Relaxed structures: Fm-3m SrTe(100) on P-3m1 La2O3(0001)

3 cells of SrTe(100) on 5 of La2O3(0001), with [001] along [1-100]; the film is strained by +1.8% and −2.1% in the plane and +0.3% along its normal. The learned potential PET-MAD placed the film on the substrate, for up to three pairs of terminations. DFT then relaxed up to 6 Å on each side of the interface, with the rest of the substrate held and the rest of the film rigid, and the same atoms of each slab alone.

The interface (30 La, 45 O, 18 Sr and 18 Te atoms), relaxed in r2SCAN+rVV10:
111
Lattice="0 6.7967 0 -9.8102 -3.3984 0 0 0 50.4" pbc="T T F"
O -5.888 -1.136 7.247
O -7.849 2.262 7.247
O -3.925 2.262 7.247
O -0.001 2.262 7.247
O -1.963 5.66 7.247
La -7.851 -2.271 7.875
La -5.889 1.127 7.875
La -1.965 1.127 7.875
La -3.927 4.525 7.875
La -0.003 4.525 7.875
O -9.808 -3.392 9.41
O -7.846 0.007 9.41
O -3.921 0.007 9.41
O -5.883 3.405 9.41
O -1.959 3.405 9.41
La -5.889 -1.135 10.904
La -7.851 2.263 10.904
La -3.927 2.263 10.904
La -0.003 2.263 10.904
La -1.965 5.662 10.904
O -7.846 -2.265 11.578
O -9.808 1.134 11.578
O -5.884 1.134 11.578
O -1.96 1.134 11.578
O -3.922 4.532 11.578
O -5.886 -1.133 13.344
O -7.848 2.266 13.344
O -3.924 2.266 13.344
O 0 2.266 13.344
O -1.962 5.664 13.344
La -7.848 -2.266 14.002
La -5.886 1.133 14.002
La -1.962 1.133 14.002
La -3.924 4.531 14.002
La 0 4.531 14.002
O -7.848 0 15.492
O -3.924 0 15.492
O 0 0 15.492
O -5.886 3.398 15.492
O -1.962 3.398 15.492
La -5.886 -1.133 16.983
La -7.848 2.266 16.983
La -3.924 2.266 16.983
La 0 2.266 16.983
La -1.962 5.664 16.983
O -7.848 -2.266 17.641
O -5.886 1.133 17.641
O -1.962 1.133 17.641
O -3.924 4.531 17.641
O 0 4.531 17.641
O -7.848 2.242 19.338
O -9.758 -1.221 19.483
O -5.938 -1.221 19.483
O -3.94 2.361 19.503
O -1.943 5.758 19.504
La -7.847 -2.409 20.12
La -9.784 1.098 20.077
La -5.91 1.1 20.076
La -2.001 1.238 20.142
La -3.885 4.639 20.141
O -4.205 0.182 21.448
O -1.673 3.577 21.458
O -9.477 2.997 21.796
O -6.216 2.995 21.792
O -7.845 -0.076 21.922
O -3.971 4.514 22.746
O -1.911 1.112 22.755
La -3.988 2.184 22.916
La -1.889 5.58 22.923
La -9.777 -1.177 23.19
La -5.911 -1.173 23.188
La -7.846 2.144 23.304
O -7.841 -2.373 24.097
O -5.46 0.911 24.121
O -0.403 4.312 24.122
Te -1.337 0.929 26.244
Te -4.511 4.327 26.235
Sr -4.676 0.919 26.449
Sr -7.831 -2.397 26.526
Sr -1.174 4.319 26.453
Te -7.83 1.002 26.645
Te -7.826 -2.43 29.84
Te -4.543 0.943 29.799
Sr -1.287 0.944 29.754
Sr -4.555 4.341 29.753
Te -1.299 4.342 29.801
Sr -7.826 0.967 29.871
Sr -7.824 -2.448 33.139
Te -7.824 0.95 33.139
Sr -4.554 0.951 33.139
Te -1.284 0.951 33.139
Te -4.554 4.349 33.139
Sr -1.284 4.349 33.139
Te -7.824 -2.448 36.489
Sr -7.824 0.95 36.489
Te -4.554 0.951 36.489
Sr -1.284 0.951 36.489
Sr -4.554 4.349 36.489
Te -1.284 4.349 36.489
Sr -7.82 -2.443 39.841
Te -7.82 0.955 39.797
Sr -4.55 0.955 39.841
Te -1.28 0.955 39.797
Te -4.55 4.353 39.797
Sr -1.28 4.354 39.841
Sr -7.821 0.954 43.054
Sr -1.281 0.954 43.054
Sr -4.551 4.353 43.054
Te -7.822 -2.442 43.184
Te -4.551 0.956 43.184
Te -1.281 4.354 43.184

The strained slab of Fm-3m SrTe(100) alone (18 Sr and 18 Te atoms), relaxed in r2SCAN+rVV10:
36
Lattice="0 6.7967 0 -9.8102 -3.3984 0 0 0 30.24" pbc="T T F"
Te -7.815 0.953 6.751
Te -1.274 0.953 6.751
Te -4.545 4.351 6.751
Sr -7.814 -2.448 6.88
Sr -4.544 0.95 6.88
Sr -1.274 4.349 6.88
Te -7.815 -2.447 10.137
Sr -7.815 0.949 10.094
Sr -1.275 0.949 10.094
Te -4.545 0.952 10.137
Sr -4.545 4.348 10.094
Te -1.275 4.35 10.137
Sr -7.817 -2.451 13.444
Te -7.817 0.948 13.444
Sr -4.547 0.948 13.444
Te -1.277 0.948 13.444
Te -4.547 4.346 13.444
Sr -1.277 4.346 13.444
Te -7.817 -2.451 16.794
Sr -7.817 0.948 16.794
Te -4.547 0.948 16.794
Sr -1.277 0.948 16.794
Sr -4.547 4.346 16.794
Te -1.277 4.346 16.794
Sr -7.812 -2.446 20.146
Te -7.812 0.952 20.102
Sr -4.542 0.953 20.146
Te -1.272 0.952 20.102
Te -4.542 4.35 20.102
Sr -1.272 4.351 20.146
Sr -7.814 0.951 23.359
Sr -1.274 0.951 23.359
Sr -4.543 4.35 23.359
Te -7.814 -2.445 23.489
Te -4.544 0.953 23.489
Te -1.274 4.352 23.489
